Relaxed point defects in HgSe31ZnMg30 (P4mm)

Each is one defect in a periodic cell, named by the atoms that it adds and removes. Nearby atoms may have rearranged, and its site needn't be the most stable one. Unless it was free, the lattice is the bulk crystal's, which may come from another functional.

One interstitial Se atom (HgMg30Se32Zn, charge -2), relaxed in r2SCAN+rVV10:
64
Lattice="0 0 10.8921 10.9035 0 0 0 10.9035 0" pbc="T T T"
Hg 0.023 0.022 2.696
Se 2.955 0.014 2.7
Mg 5.467 0.019 2.695
Se 7.979 0.024 2.692
Mg 2.72 2.72 2.694
Mg 8.214 2.728 2.69
Se 5.469 2.796 2.694
Se 0.015 2.956 2.699
Mg 0.02 5.466 2.695
Se 2.794 5.469 2.694
Mg 5.474 5.472 2.692
Se 8.151 5.473 2.69
Se 0.025 7.976 2.691
Se 5.473 8.147 2.691
Mg 2.729 8.214 2.69
Mg 8.221 8.219 2.688
Mg 2.732 0.021 5.405
Se 5.471 0.021 5.447
Mg 8.211 0.022 5.406
Mg 0.022 2.73 5.405
Mg 5.473 2.738 5.41
Se 2.753 2.752 5.418
Se 8.195 2.751 5.415
Se 0.022 5.47 5.445
Mg 2.74 5.472 5.411
Se 5.474 5.473 5.426
Mg 8.208 5.474 5.408
Mg 0.024 8.21 5.404
Se 2.753 8.193 5.415
Mg 5.476 8.207 5.409
Se 8.2 8.199 5.41
Se 0.02 0.019 5.66
Zn 0.038 0.023 8.127
Se 2.823 0.016 8.141
Mg 5.475 0.021 8.134
Se 8.123 0.021 8.137
Mg 2.727 2.726 8.137
Mg 8.215 2.726 8.137
Se 0.017 2.819 8.142
Se 5.469 2.773 8.139
Mg 0.023 5.469 8.134
Se 2.774 5.468 8.139
Mg 5.475 5.473 8.136
Se 8.174 5.472 8.136
Se 0.022 8.117 8.135
Mg 2.729 8.214 8.137
Se 5.473 8.171 8.136
Mg 8.221 8.219 8.134
Se 0.017 0.018 10.591
Se 5.468 0.02 10.825
Se 0.02 5.469 10.826
Se 5.472 5.471 10.848
Mg 2.734 0.017 10.872
Mg 8.198 0.021 10.863
Mg 0.018 2.736 10.871
Se 2.748 2.746 10.864
Mg 5.472 2.74 10.867
Se 8.194 2.752 10.858
Mg 2.741 5.471 10.866
Mg 8.203 5.472 10.865
Mg 0.023 8.198 10.862
Se 2.754 8.191 10.858
Mg 5.473 8.203 10.865
Se 8.194 8.192 10.855

One interstitial Se atom (HgMg30Se32Zn, charge -4), loosely relaxed in r2SCAN+rVV10:
64
Lattice="0 0 10.8921 10.9035 0 0 0 10.9035 0" pbc="T T T"
Se 8.2 2.661 0.039
Se 2.852 2.854 0.001
Se 2.661 8.2 0.039
Mg 2.743 0.043 0.132
Mg 0.045 2.741 0.137
Mg 5.478 2.721 0.087
Se 5.426 5.425 0.061
Mg 8.143 5.36 0.078
Mg 2.721 5.478 0.087
Se 10.887 5.458 0.053
Se 7.974 7.977 0.069
Mg 5.359 8.141 0.079
Se 5.458 10.888 0.056
Mg 10.734 8.121 0.196
Mg 8.119 10.732 0.196
Se 0.583 0.578 1.288
Mg 2.218 2.215 2.608
Mg 5.654 0.008 2.837
Mg 8.191 2.7 2.788
Se 5.514 2.759 2.787
Mg 5.436 5.436 2.791
Se 2.759 5.515 2.787
Se 8.116 5.486 2.796
Mg 0.009 5.653 2.835
Se 5.487 8.116 2.797
Mg 2.699 8.192 2.789
Mg 8.197 8.197 2.79
Se 10.889 8.197 2.815
Se 8.199 10.889 2.815
Se 10.762 3.164 2.942
Se 3.165 10.76 2.945
Se 0.086 0.086 5.29
Se 5.541 0.008 5.537
Mg 8.264 0.009 5.49
Se 2.74 2.74 5.453
Mg 5.449 2.723 5.477
Se 8.164 2.756 5.53
Mg 10.898 2.822 5.498
Mg 2.723 5.449 5.477
Se 0.008 5.541 5.538
Se 5.458 5.458 5.518
Mg 8.202 5.458 5.5
Se 2.755 8.164 5.532
Mg 5.457 8.202 5.501
Se 8.168 8.168 5.523
Mg 0.008 8.264 5.49
Mg 2.822 10.898 5.499
Zn 0.321 0.323 7.674
Se 8.012 0.025 8.126
Se 0.023 8.013 8.126
Se 2.915 0.014 8.219
Mg 5.489 0.01 8.208
Mg 2.741 2.743 8.211
Mg 8.198 2.685 8.225
Se 5.459 2.775 8.22
Se 0.014 2.916 8.218
Se 8.138 5.437 8.227
Mg 0.009 5.49 8.208
Se 2.773 5.46 8.22
Mg 5.457 5.457 8.237
Se 5.437 8.137 8.227
Mg 2.684 8.198 8.226
Mg 8.233 8.234 8.27
Hg 10.447 10.45 9.859

One interstitial Se atom (HgMg30Se32Zn, charge +3, atomic moments summing to 0.7 μB), loosely relaxed in r2SCAN+rVV10:
64
Lattice="0 0 10.8921 10.9035 0 0 0 10.9035 0" pbc="T T T"
Se 2.709 2.668 0.033
Se 8.283 2.66 0.031
Mg 5.493 2.752 0.014
Mg 0.047 2.929 0.001
Mg 2.792 5.452 0.014
Se 5.498 5.456 0.033
Mg 8.198 5.452 0.017
Se 2.701 8.244 0.031
Mg 5.494 8.156 0.016
Se 8.295 8.253 0.036
Se 0.04 5.45 0.053
Se 5.487 10.901 0.055
Se 10.901 10.828 2.607
Se 0.033 2.635 2.704
Se 5.496 2.686 2.726
Se 2.729 5.455 2.725
Se 8.255 5.458 2.728
Se 5.5 8.21 2.728
Se 0.04 8.29 2.716
Se 2.671 10.89 2.703
Se 8.328 10.897 2.716
Mg 2.783 2.744 2.755
Mg 8.2 2.757 2.758
Mg 0.039 5.352 2.77
Mg 5.491 5.446 2.757
Mg 2.807 8.15 2.757
Mg 8.179 8.137 2.763
Mg 5.438 10.898 2.77
Se 5.501 0.004 5.435
Se 0.045 5.463 5.437
Se 0.045 0.007 5.459
Mg 2.779 0.008 5.481
Mg 8.217 0.007 5.504
Mg 0.045 2.738 5.479
Se 2.76 2.72 5.455
Mg 5.496 2.742 5.477
Se 8.235 2.72 5.458
Mg 2.781 5.457 5.477
Se 5.497 5.457 5.459
Mg 8.211 5.457 5.481
Mg 0.043 8.174 5.507
Se 2.758 8.197 5.458
Mg 5.497 8.17 5.48
Se 8.236 8.196 5.461
Zn 0.114 0.029 7.87
Se 2.723 0.008 8.217
Mg 5.518 0.007 8.155
Se 8.292 0.003 8.223
Se 0.048 2.664 8.219
Mg 2.781 2.742 8.177
Se 5.497 2.711 8.209
Mg 8.216 2.736 8.178
Mg 0.047 5.455 8.156
Se 2.749 5.457 8.21
Mg 5.498 5.454 8.182
Se 8.246 5.455 8.213
Se 0.045 8.249 8.222
Mg 2.78 8.174 8.178
Se 5.495 8.202 8.212
Mg 8.216 8.176 8.182
Hg 0.027 10.898 10.55
Mg 2.966 0.007 10.89
Mg 8.002 0.007 10.889
Mg 0.048 7.964 10.886

One interstitial Se atom (HgMg30Se32Zn, charge +1, atomic moments summing to 0.7 μB), loosely relaxed in r2SCAN+rVV10:
64
Lattice="0 0 10.8921 10.9035 0 0 0 10.9035 0" pbc="T T T"
Se 2.723 2.682 0.026
Mg 5.493 2.742 0.021
Se 8.268 2.671 0.035
Se 0.039 5.428 0.028
Mg 2.789 5.452 0.022
Se 5.499 5.464 0.03
Mg 8.203 5.454 0.03
Mg 0.051 7.949 0.021
Mg 5.5 8.174 0.032
Se 5.485 10.901 0.006
Mg 2.947 0.015 0.069
Mg 8.02 0.01 0.11
Se 2.698 8.241 0.05
Se 8.305 8.251 0.068
Se 10.851 10.556 2.28
Se 0.025 2.61 2.666
Se 5.483 2.764 2.732
Mg 0.028 5.221 2.722
Se 2.715 5.457 2.726
Se 8.254 5.461 2.732
Se 5.49 8.13 2.739
Mg 5.452 0.002 2.79
Mg 2.756 2.689 2.763
Mg 8.205 2.708 2.772
Mg 5.484 5.44 2.759
Se 0.049 8.205 2.75
Mg 2.826 8.191 2.783
Mg 8.152 8.175 2.796
Se 2.894 10.891 2.755
Se 8.037 10.902 2.798
Mg 0.044 2.712 5.41
Se 0.045 5.488 5.397
Se 0.052 0.007 5.47
Mg 2.774 0.017 5.454
Se 5.5 0.013 5.509
Mg 8.233 0.02 5.504
Se 2.763 2.75 5.468
Mg 5.495 2.737 5.473
Se 8.23 2.752 5.477
Mg 2.778 5.466 5.477
Se 5.497 5.465 5.469
Mg 8.216 5.47 5.486
Mg 0.051 8.219 5.531
Se 2.776 8.186 5.486
Mg 5.502 8.193 5.495
Se 8.231 8.19 5.49
Zn 0.163 0.16 7.804
Mg 0.051 5.485 8.131
Se 2.805 0.021 8.211
Mg 5.527 0.022 8.18
Se 8.228 0.02 8.243
Mg 2.781 2.745 8.182
Mg 8.224 2.734 8.19
Se 0.05 2.797 8.165
Se 5.499 2.759 8.211
Se 2.773 5.472 8.215
Mg 5.5 5.468 8.183
Se 8.228 5.475 8.223
Se 0.054 8.177 8.233
Mg 2.779 8.203 8.198
Se 5.504 8.18 8.231
Mg 8.233 8.214 8.207
Hg 0.032 10.881 10.37
Mg 0.047 2.882 10.875

One interstitial Se atom (HgMg30Se32Zn, charge -1, atomic moments summing to 0.6 μB), relaxed in r2SCAN+rVV10:
64
Lattice="0 0 10.8921 10.9035 0 0 0 10.9035 0" pbc="T T T"
Hg 0.017 0.016 2.685
Se 2.88 0.021 2.695
Mg 5.467 0.02 2.694
Se 8.056 0.018 2.697
Mg 2.744 2.743 2.691
Mg 8.201 2.743 2.691
Se 5.473 2.773 2.691
Se 0.023 2.878 2.695
Mg 0.021 5.466 2.694
Se 2.772 5.472 2.691
Mg 5.474 5.473 2.693
Se 8.174 5.471 2.69
Se 0.019 8.056 2.697
Mg 2.745 8.2 2.691
Se 5.472 8.171 2.69
Mg 8.2 8.199 2.692
Mg 2.739 0.021 5.42
Se 5.472 0.02 5.426
Mg 8.202 0.02 5.425
Mg 0.022 2.737 5.42
Se 2.75 2.749 5.411
Mg 5.473 2.743 5.413
Se 8.198 2.747 5.41
Se 0.022 5.47 5.425
Mg 2.744 5.472 5.413
Se 5.474 5.472 5.42
Mg 8.203 5.472 5.413
Mg 0.021 8.201 5.424
Se 2.748 8.197 5.41
Mg 5.473 8.201 5.413
Se 8.198 8.197 5.413
Se 0.016 0.014 5.626
Zn 0.028 0.017 8.126
Se 2.796 0.018 8.137
Mg 5.474 0.02 8.135
Se 8.148 0.019 8.142
Mg 2.734 2.732 8.135
Mg 8.212 2.732 8.137
Se 0.019 2.793 8.137
Se 5.472 2.763 8.137
Mg 0.021 5.471 8.135
Se 2.763 5.471 8.137
Mg 5.473 5.472 8.136
Se 8.182 5.47 8.136
Se 0.021 8.145 8.142
Mg 2.734 8.21 8.137
Se 5.472 8.179 8.136
Mg 8.213 8.211 8.138
Se 0.022 0.02 10.628
Se 5.47 0.02 10.847
Se 0.022 5.469 10.848
Mg 2.749 0.021 10.852
Mg 8.191 0.02 10.851
Mg 0.022 2.747 10.852
Se 2.749 2.748 10.862
Mg 5.474 2.745 10.86
Se 8.198 2.747 10.864
Mg 2.746 5.473 10.86
Se 5.473 5.472 10.854
Mg 8.201 5.471 10.86
Mg 0.021 8.19 10.851
Se 2.748 8.197 10.863
Mg 5.472 8.2 10.861
Se 8.197 8.196 10.863

Mg in place of one Hg atom (Mg31Se31Zn, charge +2), loosely relaxed in r2SCAN+rVV10:
63
Lattice="0 0 10.8921 10.9035 0 0 0 10.9035 0" pbc="T T T"
Se 2.65 0.003 2.625
Se 8.256 0.001 2.626
Se 0.003 2.649 2.626
Se 0.002 8.255 2.626
Mg 5.449 0.002 2.698
Mg 2.735 2.735 2.694
Se 5.454 2.713 2.673
Mg 8.173 2.735 2.692
Mg 0.002 5.447 2.698
Se 2.713 5.454 2.673
Mg 5.455 5.455 2.697
Se 8.195 5.454 2.673
Mg 2.737 8.173 2.693
Se 5.455 8.196 2.673
Mg 8.172 8.171 2.693
Mg 10.902 10.901 2.914
Se 0.002 0.001 5.413
Mg 2.732 0.004 5.412
Se 5.452 0.002 5.412
Mg 8.173 0.001 5.422
Mg 0.004 2.73 5.414
Se 2.716 2.715 5.409
Mg 5.454 2.738 5.41
Se 8.196 2.713 5.407
Se 0.002 5.452 5.411
Mg 2.739 5.453 5.41
Se 5.454 5.453 5.412
Mg 8.169 5.454 5.409
Mg 0.001 8.172 5.422
Se 2.713 8.196 5.408
Mg 5.454 8.168 5.409
Se 8.194 8.195 5.407
Zn 0.001 0.001 7.873
Mg 5.455 0.002 8.116
Mg 2.727 2.726 8.126
Se 5.452 2.706 8.145
Mg 8.179 2.728 8.127
Mg 0.002 5.456 8.116
Se 2.707 5.452 8.145
Mg 5.452 5.452 8.123
Se 8.199 5.452 8.146
Mg 2.727 8.178 8.127
Se 5.452 8.2 8.146
Mg 8.178 8.178 8.127
Se 2.613 0.001 8.201
Se 8.293 -0.001 8.199
Se 0.002 2.616 8.201
Se 10.902 8.29 8.198
Mg 2.919 0.002 10.844
Se 5.452 0.001 10.847
Mg 7.987 0.001 10.844
Mg 0.002 2.92 10.844
Se 0.001 5.454 10.847
Mg 0.001 7.988 10.843
Se 2.668 2.667 10.859
Mg 5.455 2.743 10.855
Se 8.24 2.666 10.857
Mg 8.162 5.449 10.856
Mg 2.743 5.456 10.855
Se 5.453 5.453 10.853
Se 2.665 8.24 10.858
Mg 5.45 8.163 10.856
Se 8.241 8.24 10.86

Mg in place of one Hg atom (Mg31Se31Zn, charge -2), loosely relaxed in r2SCAN+rVV10:
63
Lattice="0 0 10.8921 10.9035 0 0 0 10.9035 0" pbc="T T T"
Se 2.667 0.024 2.619
Se 0.022 2.666 2.62
Mg 2.74 2.741 2.625
Se 5.478 2.727 2.649
Mg 8.21 2.678 2.638
Mg 5.443 5.444 2.637
Mg 10.895 5.418 2.648
Se 2.726 5.48 2.648
Mg 2.677 8.211 2.639
Mg 5.42 10.895 2.647
Se 8.164 5.409 2.653
Mg 8.139 8.141 2.66
Se 10.858 8.14 2.688
Se 5.407 8.164 2.654
Mg 10.831 10.829 2.708
Se 8.144 10.86 2.687
Se 2.759 2.758 5.341
Se 10.9 5.448 5.32
Se 5.451 5.452 5.348
Se 5.448 10.902 5.32
Se 10.89 10.893 5.282
Mg 2.662 0.027 5.405
Mg 0.028 2.663 5.406
Mg 5.478 2.712 5.377
Se 8.192 2.711 5.352
Mg 8.188 5.422 5.386
Mg 2.711 5.477 5.376
Se 8.143 8.143 5.369
Se 2.712 8.19 5.353
Mg 5.423 8.189 5.386
Mg 10.876 8.226 5.444
Mg 8.225 10.875 5.444
Se 2.847 0.044 8.059
Mg 5.474 0.011 8.083
Mg 8.283 2.648 8.097
Mg 2.714 2.715 8.078
Se 0.043 2.847 8.06
Se 5.501 2.767 8.08
Se 8.153 5.428 8.09
Mg 0.01 5.474 8.084
Se 2.766 5.501 8.081
Mg 5.459 5.459 8.091
Se 10.874 8.121 8.122
Se 5.426 8.154 8.09
Mg 8.198 8.199 8.108
Mg 2.646 8.284 8.097
Se 8.122 10.876 8.124
Zn 0.057 0.04 10.631
Mg 2.734 0.252 10.715
Mg 0.251 2.723 10.715
Se 8.276 2.638 10.826
Mg 5.561 2.731 10.794
Se 2.911 2.912 10.812
Mg 8.19 5.366 10.805
Se 5.464 5.465 10.825
Mg 2.731 5.561 10.794
Se 8.032 8.034 10.841
Mg 5.365 8.191 10.806
Mg 10.698 8.204 10.841
Se 2.637 8.277 10.826
Mg 8.211 10.7 10.84
Se 5.459 0.005 10.858
Se 0.005 5.456 10.859

Mg in place of one Hg atom (Mg31Se31Zn, charge -4), loosely relaxed in r2SCAN+rVV10:
63
Lattice="0 0 10.8921 10.9035 0 0 0 10.9035 0" pbc="T T T"
Mg 10.793 10.794 2.46
Mg 2.677 2.682 2.614
Mg 8.167 2.694 2.63
Mg 5.444 5.445 2.632
Mg 10.898 5.41 2.637
Mg 2.694 8.167 2.629
Mg 8.18 8.184 2.644
Mg 5.413 10.897 2.636
Se 5.425 2.74 2.675
Se 10.876 2.712 2.693
Se 2.738 5.429 2.673
Se 8.158 5.443 2.673
Se 10.894 8.078 2.729
Se 5.438 8.157 2.673
Se 2.714 10.879 2.69
Se 8.08 10.896 2.731
Se 10.877 10.882 5.169
Se 10.897 5.466 5.327
Se 5.464 10.896 5.329
Mg 8.23 0.001 5.444
Se 2.735 2.733 5.352
Mg 5.433 2.703 5.38
Se 8.143 2.744 5.365
Mg 10.894 2.664 5.385
Mg 2.704 5.432 5.378
Mg 8.198 5.449 5.39
Se 5.455 5.454 5.354
Se 2.746 8.141 5.363
Mg 0.002 8.233 5.444
Mg 5.451 8.197 5.39
Se 8.161 8.16 5.375
Mg 2.662 10.893 5.386
Se 10.879 2.85 8.002
Se 2.85 10.878 8
Mg 5.468 0.004 8.082
Mg 2.624 2.621 8.125
Mg 8.22 2.667 8.12
Se 5.437 2.761 8.065
Se 2.762 5.436 8.066
Mg 5.45 5.448 8.101
Mg 0.004 5.468 8.081
Se 8.14 5.456 8.082
Se 0 8.113 8.11
Se 5.46 8.139 8.082
Mg 2.668 8.22 8.119
Mg 8.233 8.229 8.135
Se 8.114 10.901 8.113
Zn 0.177 0.176 10.695
Mg 10.875 2.701 10.721
Mg 2.698 10.871 10.714
Se 2.842 2.842 10.821
Mg 5.434 2.767 10.798
Se 8.03 2.82 10.825
Mg 2.769 5.435 10.799
Se 10.895 5.437 10.844
Se 5.507 5.507 10.828
Mg 8.193 5.487 10.813
Se 2.823 8.03 10.825
Mg 5.488 8.193 10.814
Se 8.159 8.159 10.846
Se 5.434 10.894 10.842
Mg 8.462 0.078 10.873
Mg 0.078 8.465 10.866

Mg in place of one Hg atom (Mg31Se31Zn, charge +1, atomic moments summing to 0.2 μB), loosely relaxed in r2SCAN+rVV10:
63
Lattice="0 0 10.8921 10.9035 0 0 0 10.9035 0" pbc="T T T"
Mg 0.001 0.001 2.708
Se 2.687 0.003 2.662
Mg 5.451 0.002 2.69
Se 8.22 0.001 2.662
Se 0.003 2.687 2.662
Mg 2.732 2.731 2.692
Se 5.455 2.722 2.68
Mg 8.178 2.731 2.691
Mg 0.002 5.45 2.69
Se 2.722 5.455 2.68
Mg 5.455 5.455 2.693
Se 8.187 5.454 2.68
Se 0.001 8.219 2.662
Mg 2.731 8.178 2.691
Se 5.454 8.187 2.68
Mg 8.176 8.176 2.691
Se 0.001 0.001 5.388
Mg 2.721 0.004 5.416
Se 5.453 0.002 5.415
Mg 8.183 0.001 5.42
Mg 0.004 2.721 5.417
Se 2.724 2.723 5.41
Mg 5.454 2.733 5.411
Se 8.188 2.72 5.409
Se 0.002 5.453 5.415
Mg 2.733 5.454 5.411
Se 5.454 5.454 5.413
Mg 8.175 5.453 5.41
Mg 0.001 8.183 5.42
Se 2.721 8.188 5.409
Mg 5.453 8.174 5.41
Se 8.186 8.186 5.409
Zn 0 0 7.95
Mg 5.452 0.003 8.128
Mg 2.722 2.722 8.131
Se 5.454 2.715 8.141
Mg 8.184 2.723 8.13
Mg 0.002 5.452 8.128
Se 2.715 5.454 8.141
Mg 5.452 5.452 8.128
Se 8.191 5.452 8.141
Mg 2.723 8.184 8.13
Se 5.452 8.191 8.142
Mg 8.182 8.181 8.131
Se 2.647 0.002 8.178
Se 8.264 -0.001 8.176
Se 0.002 2.647 8.177
Se -0.001 8.263 8.176
Se 5.449 0.001 10.848
Se 0.001 5.449 10.848
Mg 2.789 0.003 10.855
Mg 8.103 0.002 10.853
Se 2.693 2.693 10.859
Mg 5.455 2.731 10.857
Se 8.216 2.689 10.859
Mg 0.003 2.789 10.855
Mg 2.731 5.454 10.856
Se 5.454 5.454 10.854
Mg 8.176 5.451 10.858
Mg 0.002 8.103 10.853
Se 2.689 8.216 10.859
Mg 5.451 8.176 10.858
Se 8.217 8.217 10.86

Mg in place of one Hg atom (Mg31Se31Zn, charge -1, atomic moments summing to 0.3 μB), loosely relaxed in r2SCAN+rVV10:
63
Lattice="0 0 10.8921 10.9035 0 0 0 10.9035 0" pbc="T T T"
Se 2.672 0.019 2.609
Se 0.019 2.673 2.609
Mg 2.739 2.739 2.644
Mg 8.2 2.705 2.642
Se 8.177 5.432 2.649
Se 2.729 5.47 2.65
Mg 2.705 8.199 2.643
Se 5.432 8.177 2.649
Mg 8.161 8.161 2.649
Se 10.883 8.209 2.629
Se 8.21 10.883 2.629
Mg 5.448 0 2.662
Se 5.47 2.728 2.65
Mg 0 5.448 2.661
Mg 5.454 5.454 2.653
Mg 10.888 10.887 2.808
Se 5.455 0 5.331
Se 0.001 5.455 5.33
Se 10.901 10.901 5.342
Mg 2.667 0.015 5.436
Mg 0.016 2.668 5.434
Se 2.742 2.74 5.354
Mg 5.465 2.718 5.386
Se 8.188 2.716 5.352
Mg 8.187 5.438 5.384
Mg 2.718 5.464 5.386
Se 5.453 5.452 5.357
Se 2.717 8.188 5.352
Mg 5.438 8.186 5.384
Se 8.163 8.163 5.359
Mg 10.888 8.234 5.438
Mg 8.235 10.888 5.439
Se 2.814 0.016 8.111
Mg 5.465 0.004 8.093
Mg 2.694 2.694 8.091
Mg 8.242 2.674 8.091
Se 0.016 2.816 8.108
Se 5.473 2.753 8.097
Se 8.154 5.441 8.095
Mg 0.004 5.465 8.092
Se 2.755 5.473 8.097
Mg 5.455 5.454 8.09
Se 10.895 8.13 8.127
Mg 2.673 8.241 8.091
Se 5.441 8.154 8.095
Mg 8.21 8.209 8.096
Se 8.133 10.894 8.13
Zn 0.004 0.004 10.211
Mg 2.799 0.109 10.772
Mg 5.497 2.736 10.804
Se 8.24 2.665 10.825
Mg 0.109 2.797 10.77
Se 2.806 2.805 10.824
Mg 8.171 5.408 10.805
Mg 2.736 5.496 10.803
Se 5.452 5.452 10.833
Se 8.098 8.098 10.833
Mg 10.793 8.12 10.803
Se 2.665 8.241 10.825
Mg 5.408 8.171 10.806
Mg 8.117 10.793 10.805
Se 5.458 0.003 10.868
Se 0.003 5.458 10.868

Mg in place of one Hg atom (Mg31Se31Zn, charge -3, atomic moments summing to 0.4 μB), loosely relaxed in r2SCAN+rVV10:
63
Lattice="0 0 10.8921 10.9035 0 0 0 10.9035 0" pbc="T T T"
Mg 2.703 2.703 2.616
Mg 8.183 2.689 2.633
Se 10.897 2.687 2.644
Mg 5.44 5.44 2.636
Mg 10.892 5.41 2.642
Mg 2.688 8.183 2.633
Mg 10.799 10.797 2.555
Se 2.688 10.897 2.642
Mg 5.41 10.892 2.641
Se 5.446 2.732 2.662
Se 2.732 5.446 2.661
Se 8.156 5.428 2.666
Se 10.878 8.099 2.72
Se 5.428 8.156 2.666
Mg 8.16 8.16 2.659
Se 8.1 10.879 2.717
Se 10.885 10.885 5.203
Se 2.741 2.74 5.346
Se 10.899 5.446 5.327
Se 5.446 10.898 5.327
Mg 2.659 0.004 5.391
Mg 0.004 2.66 5.39
Mg 5.45 2.705 5.377
Se 8.164 2.73 5.36
Mg 2.705 5.45 5.376
Se 5.449 5.45 5.352
Mg 8.192 5.438 5.389
Se 2.731 8.165 5.36
Mg 5.439 8.191 5.389
Se 8.155 8.155 5.377
Mg 10.893 8.227 5.445
Mg 8.227 10.892 5.446
Se 2.854 0.007 8.03
Se 0.007 2.855 8.028
Mg 5.473 0.005 8.083
Mg 2.665 2.665 8.101
Mg 8.248 2.663 8.117
Se 5.465 2.762 8.069
Se 8.145 5.449 8.084
Mg 0.006 5.473 8.082
Se 2.763 5.465 8.069
Mg 5.452 5.452 8.096
Se 5.449 8.145 8.084
Se 10.893 8.118 8.113
Mg 2.663 8.247 8.117
Mg 8.221 8.221 8.124
Se 8.119 10.893 8.113
Zn 0.107 0.11 10.699
Mg 2.702 0.117 10.711
Mg 0.118 2.701 10.709
Se 5.455 0.007 10.85
Mg 5.506 2.76 10.795
Se 8.146 2.767 10.831
Se 2.882 2.879 10.815
Mg 8.188 5.437 10.811
Se 0.007 5.455 10.85
Mg 2.759 5.505 10.795
Se 5.48 5.481 10.827
Se 2.768 8.146 10.831
Se 8.102 8.103 10.848
Mg 5.436 8.188 10.811
Mg 10.85 8.34 10.862
Mg 8.337 10.85 10.861

Mg in place of one Zn atom (HgMg31Se31, charge -2, atomic moments summing to 0.8 μB), relaxed in r2SCAN+rVV10:
63
Lattice="0 0 10.8921 10.9035 0 0 0 10.9035 0" pbc="T T T"
Mg 5.44 2.749 0.022
Mg 10.889 2.751 0.031
Mg 2.749 5.441 0.022
Mg 8.149 5.458 0.026
Mg 5.458 8.149 0.026
Se 8.127 8.127 0.002
Mg 2.75 10.889 0.03
Mg 8.123 0.009 0.068
Mg 0.009 8.124 0.066
Hg 10.886 10.886 0.151
Mg 5.447 0 2.75
Se 8.072 0.004 2.749
Mg 2.675 2.675 2.719
Mg 8.224 2.674 2.72
Se 5.445 2.758 2.741
Se 10.9 2.809 2.73
Se 2.758 5.446 2.741
Mg 5.453 5.453 2.735
Se 8.148 5.452 2.743
Se 0.004 8.073 2.748
Se 5.452 8.148 2.743
Mg 2.674 8.225 2.72
Mg 8.235 8.235 2.723
Se 2.809 10.9 2.73
Mg 0 5.448 2.75
Mg 2.68 0.002 5.392
Mg 8.225 0.003 5.399
Mg 0.002 2.68 5.392
Mg 5.452 2.717 5.441
Mg 2.718 5.451 5.44
Mg 8.189 5.457 5.443
Mg 0.003 8.225 5.398
Mg 5.457 8.189 5.443
Se 0.001 0.001 5.471
Se 5.451 0.002 5.494
Se 2.735 2.735 5.463
Se 8.171 2.738 5.467
Se 0.002 5.451 5.495
Se 5.453 5.453 5.472
Se 2.739 8.17 5.466
Se 8.175 8.175 5.468
Mg 0.027 0.026 8.057
Mg 5.461 0.004 8.162
Se 8.208 0.006 8.178
Mg 2.716 2.716 8.184
Se 5.451 2.735 8.168
Mg 8.188 2.722 8.188
Se 10.901 2.73 8.162
Mg 0.004 5.46 8.161
Se 2.736 5.45 8.169
Mg 5.455 5.454 8.178
Se 8.172 5.459 8.17
Se 0.007 8.207 8.177
Mg 2.723 8.188 8.188
Se 5.46 8.172 8.17
Mg 8.194 8.193 8.192
Se 2.731 10.901 8.162
Se 2.766 2.766 10.889
Se 8.114 2.788 10.89
Se 5.448 5.448 10.885
Se 10.902 5.444 10.852
Se 2.788 8.114 10.89
Se 5.444 10.902 10.852

Mg in place of one Zn atom (HgMg31Se31, charge -1, atomic moments summing to 0.4 μB), relaxed in r2SCAN+rVV10:
63
Lattice="0 0 10.8921 10.9035 0 0 0 10.9035 0" pbc="T T T"
Mg 2.827 0.118 0.023
Mg 5.501 2.743 0.019
Se 8.241 2.662 0
Mg 0.118 2.825 0.024
Mg 8.161 5.403 0.022
Mg 2.742 5.5 0.019
Se 8.091 8.092 0.001
Se 2.662 8.242 0
Mg 5.403 8.161 0.022
Mg 10.787 8.064 0.057
Mg 8.062 10.787 0.056
Hg 10.897 10.896 0.386
Se 2.79 0.012 2.704
Mg 2.698 2.698 2.729
Mg 8.234 2.661 2.733
Se 0.012 2.791 2.706
Se 5.465 2.752 2.728
Se 8.15 5.431 2.728
Mg 10.902 5.443 2.744
Se 2.753 5.464 2.728
Mg 5.452 5.452 2.735
Se 10.887 8.08 2.723
Mg 2.661 8.233 2.733
Se 5.431 8.151 2.727
Mg 8.209 8.208 2.733
Mg 5.443 10.902 2.742
Se 8.082 10.887 2.721
Se -0.001 -0.001 5.432
Mg 2.675 0.02 5.383
Mg 0.02 2.675 5.384
Mg 5.469 2.72 5.439
Mg 8.187 5.439 5.439
Mg 2.72 5.469 5.439
Mg 5.439 8.187 5.438
Mg 10.889 8.227 5.387
Mg 8.228 10.889 5.386
Se 5.451 0.002 5.491
Se 2.746 2.745 5.464
Se 8.191 2.717 5.468
Se 0.003 5.451 5.492
Se 5.453 5.453 5.468
Se 2.717 8.192 5.468
Se 8.164 8.165 5.468
Mg 0.017 0.017 7.988
Se 2.698 0.022 8.201
Mg 5.457 0.004 8.154
Se 0.022 2.699 8.2
Mg 2.743 2.743 8.174
Se 5.475 2.731 8.176
Mg 8.205 2.704 8.179
Se 8.176 5.434 8.176
Mg 0.004 5.456 8.155
Se 2.731 5.475 8.177
Mg 5.454 5.454 8.169
Mg 2.704 8.204 8.179
Se 5.434 8.176 8.176
Mg 8.167 8.167 8.181
Se 10.886 8.23 8.218
Se 8.231 10.886 8.219
Se 5.446 -0.001 10.847
Se 0 5.446 10.847
Se 2.814 2.813 10.886
Se 5.452 5.452 10.882
